Relaxed structures from a DFT study of Ca on Cu's site at the coherent twin boundary on (111) in Cu (Fm-3m)

They can include metastable forms and reference structures, such as a clean host or a free molecule. Learned potentials proposed many of the starting structures, and made any amorphous part.

A guest at one site (CaCu191), relaxed in r2SCAN:
192
Lattice="7.5852 -4.3793 0 0 8.7586 0 0 0 33.0426" pbc="T T T"
Cu 5.086 -2.937 2.065
Cu 3.814 -0.747 2.087
Cu 6.325 -0.703 2.087
Cu 2.499 1.443 2.065
Cu 5.031 1.45 2.087
Cu 3.771 3.632 2.087
Cu 1.26 3.677 2.087
Cu 2.554 5.829 2.087
Cu 0 5.873 2.065
Cu 1.329 -0.768 2.197
Cu 0 1.535 2.197
Cu 6.256 3.612 2.197
Cu 5.069 -1.464 4.148
Cu 3.783 0.721 4.148
Cu 6.319 0.743 4.148
Cu 2.516 2.915 4.148
Cu 1.266 5.122 4.148
Cu 3.803 5.101 4.148
Cu 6.319 -3.648 4.185
Cu 2.563 -1.48 4.196
Cu 1.266 0.731 4.185
Cu 5.022 2.899 4.196
Cu 0 2.96 4.196
Cu 0 7.297 4.185
Cu 3.807 -2.198 6.228
Cu 6.323 -2.187 6.225
Cu 0 0 6.235
Cu 2.53 -0.003 6.225
Cu 5.057 0 6.212
Cu 1.262 2.193 6.225
Cu 3.778 2.181 6.228
Cu 6.317 2.19 6.225
Cu 0 4.396 6.228
Cu 2.528 4.379 6.212
Cu 5.055 4.376 6.225
Cu 1.268 6.569 6.225
Cu 5.061 -2.922 8.289
Cu 1.265 -0.731 8.288
Cu 3.794 -0.731 8.283
Cu 6.321 -0.729 8.283
Cu 0 1.461 8.288
Cu 2.524 1.457 8.289
Cu 5.055 1.459 8.283
Cu 3.792 3.648 8.283
Cu 6.32 3.649 8.288
Cu 1.264 3.651 8.283
Cu 0 5.844 8.289
Cu 2.53 5.839 8.283
Cu 3.793 -2.19 10.347
Cu 6.322 -2.189 10.348
Cu 0 0 10.347
Cu 2.529 -0.001 10.348
Cu 5.057 0 10.344
Cu 1.264 2.191 10.348
Cu 3.792 2.189 10.347
Cu 6.32 2.19 10.348
Cu 0 4.38 10.347
Cu 2.528 4.379 10.344
Cu 5.056 4.378 10.348
Cu 1.265 6.569 10.348
Cu 6.321 -3.649 12.403
Cu 2.529 -1.46 12.404
Cu 5.057 -1.459 12.402
Cu 1.264 0.73 12.403
Cu 3.793 0.729 12.402
Cu 6.32 0.73 12.402
Cu 0 2.92 12.404
Cu 2.528 2.92 12.402
Cu 5.056 2.919 12.404
Cu 1.265 5.109 12.402
Cu 3.792 5.109 12.402
Cu 0 7.299 12.403
Cu 5.056 -2.919 14.459
Cu 1.264 -0.73 14.459
Cu 3.793 -0.73 14.459
Cu 6.321 -0.73 14.459
Cu 0 1.46 14.459
Cu 2.529 1.46 14.459
Cu 5.057 1.46 14.459
Cu 1.264 3.65 14.459
Cu 3.792 3.649 14.459
Cu 6.321 3.649 14.459
Cu 0 5.839 14.459
Cu 2.529 5.839 14.459
Cu 3.793 -2.19 16.516
Cu 6.321 -2.189 16.516
Cu 0 0 16.516
Cu 2.529 0 16.516
Cu 5.057 0 16.516
Cu 1.264 2.19 16.516
Cu 3.793 2.19 16.516
Cu 6.321 2.189 16.516
Cu 0 4.379 16.516
Cu 2.528 4.379 16.516
Cu 5.057 4.379 16.516
Cu 1.264 6.569 16.516
Cu 6.321 -3.649 18.572
Cu 2.529 -1.46 18.573
Cu 5.057 -1.46 18.572
Cu 1.264 0.73 18.572
Cu 3.793 0.73 18.572
Cu 6.321 0.73 18.572
Cu 0 2.92 18.573
Cu 2.529 2.92 18.572
Cu 5.056 2.919 18.573
Cu 1.264 5.109 18.572
Cu 3.792 5.109 18.572
Cu 0 7.298 18.572
Cu 5.056 -2.919 20.628
Cu 1.264 -0.73 20.629
Cu 3.793 -0.729 20.629
Cu 6.32 -0.73 20.629
Cu 0 1.46 20.629
Cu 2.529 1.46 20.628
Cu 5.057 1.459 20.629
Cu 1.265 3.649 20.629
Cu 3.792 3.65 20.629
Cu 6.321 3.649 20.629
Cu 0 5.839 20.628
Cu 2.528 5.839 20.629
Cu 3.792 -2.189 22.684
Cu 6.32 -2.19 22.683
Cu 0 0 22.684
Cu 2.529 0.001 22.683
Cu 5.057 0 22.687
Cu 1.265 2.19 22.683
Cu 3.793 2.19 22.684
Cu 6.322 2.189 22.683
Cu 0 4.379 22.684
Cu 2.528 4.379 22.687
Cu 5.056 4.38 22.683
Cu 1.264 6.568 22.683
Cu 6.32 -3.649 24.743
Cu 2.524 -1.457 24.742
Cu 5.055 -1.459 24.748
Cu 1.265 0.731 24.743
Cu 3.794 0.731 24.748
Cu 6.321 0.729 24.748
Cu 0 2.915 24.742
Cu 2.53 2.92 24.748
Cu 5.061 2.922 24.742
Cu 1.264 5.108 24.748
Cu 3.792 5.11 24.748
Cu 0 7.297 24.743
Cu 3.778 -2.181 26.803
Cu 6.317 -2.19 26.806
Cu 0 0 26.797
Cu 2.53 0.003 26.806
Cu 5.057 0 26.819
Cu 1.268 2.189 26.806
Cu 3.807 2.198 26.803
Cu 6.323 2.187 26.806
Cu 0 4.363 26.803
Cu 2.528 4.379 26.819
Cu 5.055 4.383 26.806
Cu 1.262 6.566 26.806
Cu 5.022 -2.899 28.835
Cu 1.266 -0.731 28.847
Cu 0 1.462 28.847
Cu 2.563 1.48 28.835
Cu 6.319 3.648 28.847
Cu 0 5.799 28.835
Cu 3.783 -0.721 28.883
Cu 6.319 -0.743 28.883
Cu 5.069 1.464 28.883
Cu 1.266 3.636 28.883
Cu 3.803 3.658 28.883
Cu 2.516 5.844 28.883
Cu 6.256 -3.612 30.834
Cu 1.329 0.768 30.834
Cu 0 7.224 30.834
Cu 5.031 -1.45 30.945
Cu 3.814 0.747 30.945
Cu 6.325 0.703 30.945
Cu 2.554 2.93 30.945
Cu 1.26 5.082 30.945
Cu 3.771 5.127 30.945
Cu 2.499 -1.443 30.967
Cu 0 2.885 30.967
Cu 5.086 2.937 30.967
Cu 3.793 -2.19 33.037
Cu 6.262 -2.088 33.037
Ca 0 0 33.037
Cu 2.646 0 33.037
Cu 5.057 0 33.037
Cu 6.262 2.088 33.037
Cu 3.793 2.19 33.037
Cu 1.323 2.291 33.037
Cu 0 4.379 33.037
Cu 2.528 4.379 33.037
Cu 4.939 4.379 33.037
Cu 1.323 6.467 33.037
